Relaxed surfaces of CuGa7Ti4Al4 (Immm)

Miller indices refer to the conventional cell with roughly a = 7.8 Å, b = 7.9 Å, c = 7.8 Å. A slab's termination, or an adsorbate's site, needn't be the most stable one. Unless it was free, the lattice is the bulk crystal's, which may come from another functional.

A (111) slab (20 Al, 5 Cu, 35 Ga and 20 Ti atoms), relaxed in r2SCAN:
80
Lattice="11.022 0 0 -5.484 9.6101 0 0 0 23.8789" pbc="T T F"
Ga 5.433 0.044 7.185
Al 8.287 0.033 7.212
Al 2.6 0.071 7.205
Ga 9.658 2.386 7.185
Al -0.071 4.864 7.2
Ga 2.697 4.853 7.15
Ga 8.199 4.865 7.167
Ga 1.314 7.263 7.182
Ga 6.756 7.319 7.189
Ga 4.114 2.44 7.251
Al 5.478 4.819 7.297
Cu 10.95 0.047 7.461
Ti 6.847 2.435 7.498
Ti 1.357 2.529 7.593
Ti 4.03 7.186 7.593
Ti -1.431 7.261 7.575
Ga 1.309 0.872 9.605
Ga 6.786 0.898 9.61
Al 2.882 3.293 9.636
Al 8.198 3.32 9.607
Ga -2.808 8.099 9.625
Al 5.496 8.129 9.593
Ga -0.069 3.29 9.651
Cu 5.504 3.276 9.655
Ti 1.386 5.641 9.679
Ga 4.158 5.592 9.665
Ga -1.367 5.674 9.705
Al 0.011 8.05 9.71
Ga 2.698 8.101 9.656
Ti 4.055 0.814 9.755
Ti 9.575 0.894 9.773
Ti 6.887 5.744 9.762
Ga 2.715 1.71 11.939
Ga 8.226 1.71 11.939
Al 5.465 1.757 11.87
Ti -1.436 4.054 11.931
Ga 6.825 4.109 11.887
Ga 1.298 4.165 11.914
Cu -0.027 6.515 11.939
Al 2.637 6.521 11.924
Ga 5.484 6.515 11.939
Ti -4.127 8.895 11.877
Ti 1.382 8.976 11.948
Al -0.035 1.662 12.009
Ti 4.073 4.135 12.001
Al -2.691 6.509 11.955
Ga -1.351 8.865 11.965
Ga 4.143 8.92 11.992
Ti 6.877 2.525 14.105
Ti 1.375 2.605 14.124
Ti 4.081 7.285 14.117
Cu -0.074 0.143 14.224
Al 2.548 0.126 14.243
Ga 5.499 0.129 14.227
Ga -2.752 4.929 14.223
Al -0.065 4.979 14.169
Ga -4.212 7.438 14.214
Ti -1.44 7.389 14.2
Ga 1.313 7.355 14.174
Al 8.254 0.099 14.272
Ga -1.356 2.521 14.268
Ga 4.121 2.547 14.274
Ga 2.754 4.93 14.254
Al 5.472 4.901 14.285
Ti 4.073 0.89 16.286
Ti 1.377 5.769 16.304
Ti 6.938 5.843 16.286
Ti 9.605 0.984 16.381
Cu 5.502 3.372 16.418
Ga 1.316 0.979 16.628
Al 5.49 8.21 16.582
Ga 6.794 1.033 16.694
Al 2.83 3.348 16.674
Ga -0.003 3.375 16.694
Al 8.165 3.386 16.667
Ga 4.212 5.711 16.69
Ga -1.368 5.767 16.697
Ga -2.751 8.176 16.729
Al 0.017 8.165 16.679
Ga 2.769 8.164 16.712

A (211) slab (16 Al, 4 Cu, 28 Ga and 16 Ti atoms), relaxed in r2SCAN with the first 24 atoms held:
64
Lattice="6.7725 0 0 -0.0439 11.0219 0 0 0 26.7901" pbc="T T F"
Ti 0.048 4.118 11.297
Ga -0.003 1.344 11.364
Ga 0.021 6.856 11.428
Ti 0.093 9.629 11.391
Al 2.408 0.04 12.112
Ga 2.323 2.778 12.165
Al 2.238 5.516 12.218
Ga 2.301 8.289 12.165
Ti 4.509 6.949 12.939
Ga 4.582 9.723 12.903
Ti 4.598 1.438 13.034
Ga 4.649 4.212 12.967
Ga 0.092 0.027 13.767
Al 0.095 2.874 13.756
Cu 0.07 5.538 13.767
Al 0.045 8.203 13.777
Ti 2.314 9.638 14.5
Ga 2.331 1.354 14.631
Ti 2.403 4.128 14.594
Ga 2.263 6.864 14.567
Al 4.674 5.561 15.316
Al 4.548 0.014 15.421
Ga 4.611 2.787 15.368
Ga 4.589 8.298 15.368
Ga 2.43 0.018 7.32
Al 2.411 2.884 7.312
Al 2.401 8.257 7.447
Cu 2.474 5.511 7.6
Ga 4.621 6.859 7.873
Ga 4.619 1.386 7.997
Ti 4.528 9.664 8.247
Ti 4.566 4.12 8.35
Ga 0.061 2.799 8.731
Al 0.102 5.531 8.696
Al 0.022 0.031 8.843
Ga 0.011 8.329 8.751
Ti 2.203 1.436 9.773
Ga 2.287 4.167 9.761
Ti 2.229 6.936 9.837
Ga 2.323 9.731 9.765
Al 4.588 2.617 10.547
Ga 4.565 5.563 10.537
Al 4.586 8.324 10.534
Cu 4.572 0.006 10.562
Ti 0.058 1.429 16.104
Ga 0.116 4.202 16.146
Ti 0.112 6.952 16.203
Ga 0.134 9.722 16.225
Cu 2.36 0.05 16.983
Al 2.33 2.744 16.974
Ga 2.36 5.512 16.974
Al 2.328 8.438 16.971
Ti 4.637 4.136 17.694
Ti 4.664 9.621 17.748
Ga 4.67 1.339 17.952
Ga 4.703 6.896 17.973
Al 0.144 0.018 18.69
Ga 0.068 2.776 18.758
Al 0.069 5.497 18.763
Ga 0.077 8.3 18.818
Ti 2.344 6.935 19.129
Ti 2.38 1.425 19.211
Ga 2.361 9.742 19.386
Ga 2.341 4.167 19.462

A (121) slab (16 Al, 4 Cu, 28 Ga and 16 Ti atoms), relaxed in r2SCAN with the first 24 atoms held:
64
Lattice="6.7725 0 0 0.1137 11.0642 0 0 0 26.7458" pbc="T T F"
Ga 2.301 2.847 11.403
Ga 2.263 5.639 11.356
Ga 2.358 8.379 11.403
Ga 2.339 0.055 11.45
Al 0.045 4.29 12.127
Ti 0.093 1.51 12.183
Al 6.814 9.823 12.212
Ti 0.092 7.043 12.265
Cu 4.532 0.093 12.999
Ga 4.582 2.777 13.014
Ga 4.589 5.625 12.999
Ga 4.597 8.472 12.983
Ti 2.314 4.206 13.732
Al 2.364 1.427 13.785
Ti 2.313 9.739 13.814
Al 2.361 6.959 13.87
Ga 6.726 0.13 14.547
Ga 0.048 2.87 14.594
Ga 0.143 5.61 14.641
Ga 0.105 8.402 14.594
Al 4.621 9.845 15.318
Al 4.504 4.314 15.403
Ti 4.669 7.066 15.374
Ti 4.555 1.534 15.456
Al 6.684 1.446 7.348
Al 6.778 6.92 7.447
Ti 6.706 4.189 7.602
Ti 6.769 9.726 7.677
Ga 4.428 0.106 8.007
Ga 4.431 2.823 8.036
Ga 4.521 8.345 7.973
Ga 4.515 5.603 8.055
Al 2.307 4.277 8.848
Al 2.433 9.769 8.818
Ti 2.367 7.027 9.049
Ti 2.263 1.474 9.087
Ga 6.768 0.103 9.819
Ga 6.75 2.881 9.804
Cu 6.815 5.589 9.811
Ga 6.852 8.269 9.826
Al 4.676 6.93 10.517
Al 4.548 1.412 10.638
Ti 4.638 9.713 10.584
Ti 4.512 4.194 10.669
Ga 2.305 0.074 16.201
Ga 2.333 2.992 16.186
Cu 2.338 5.643 16.18
Ga 2.427 8.366 16.214
Ti 0.105 9.765 16.92
Al 0.023 1.477 17.018
Ti 6.78 4.221 16.964
Al 0.151 6.979 16.969
Ga 4.623 5.673 17.9
Ga 4.633 0.124 18.022
Ga 4.7 8.407 18.045
Ga 4.664 2.871 18.06
Ti 2.383 1.53 18.376
Ti 2.429 7.049 18.47
Al 2.453 4.281 18.673
Al 2.509 9.842 18.826
Cu 0.288 0.132 19.129
Ga 0.309 5.658 19.332
Ga 0.327 8.397 19.303
Ga 0.311 2.748 19.416

A (112) slab (16 Al, 4 Cu, 28 Ga and 16 Ti atoms), relaxed in r2SCAN with the first 20 atoms held:
64
Lattice="6.7725 0 0 -0.0698 11.0914 0 0 0 27.3128" pbc="T T F"
Al 6.634 4.248 11.963
Ga 6.61 6.957 11.969
Ga 6.732 1.412 12.093
Al 6.687 9.795 12.088
Cu 2.152 0.056 12.842
Ti 2.13 2.905 12.845
Ga 2.118 5.602 12.842
Ti 2.105 8.298 12.839
Al 4.321 1.409 13.596
Ga 4.276 9.792 13.592
Ga 4.398 4.247 13.716
Al 4.374 6.955 13.722
Ga 6.637 2.836 14.434
Ti 6.682 5.603 14.39
Ga 6.602 8.382 14.434
Ti 6.592 0.069 14.478
Al 2.058 9.808 15.146
Ga 2.103 1.425 15.152
Al 2.181 4.263 15.272
Ga 2.156 6.971 15.276
Ga 0.101 4.291 7.493
Al 0.051 6.875 7.502
Ga 2.228 2.769 7.903
Ga 2.168 8.406 7.887
Ti 2.261 5.571 8.194
Ti 2.188 0.042 8.291
Al 4.528 4.18 8.619
Ga 4.464 6.964 8.638
Ga 4.446 1.393 8.689
Al 4.395 9.739 8.692
Ga 6.628 0.034 9.475
Ti 6.653 2.728 9.681
Ti 6.607 8.435 9.71
Cu 6.69 5.589 9.776
Ga 2.114 4.19 10.395
Al 2.092 6.996 10.407
Al 2.177 1.419 10.531
Ga 2.125 9.764 10.514
Ga 4.408 2.827 11.197
Ga 4.368 8.356 11.211
Ti 4.473 0.039 11.257
Ti 4.335 5.597 11.263
Ti 4.366 2.772 16
Cu 4.318 5.618 16.017
Ti 4.315 8.473 16.006
Ga 4.423 0.076 16.133
Ga 6.498 4.292 16.781
Al 6.451 6.929 16.772
Al 6.629 1.447 16.903
Ga 6.58 9.783 16.895
Ti 2.189 0.077 17.482
Ti 1.971 5.649 17.611
Ga 2.123 8.357 17.75
Ga 2.165 2.918 17.757
Al 4.29 4.315 18.481
Ga 4.263 6.987 18.531
Ga 4.39 1.522 18.748
Al 4.296 9.81 18.737
Ti 6.564 8.284 19.039
Cu 6.504 0.092 19.098
Ti 6.619 2.999 19.06
Ga 6.49 5.635 19.325
Al 1.8 1.371 19.9
Ga 1.667 9.839 19.935
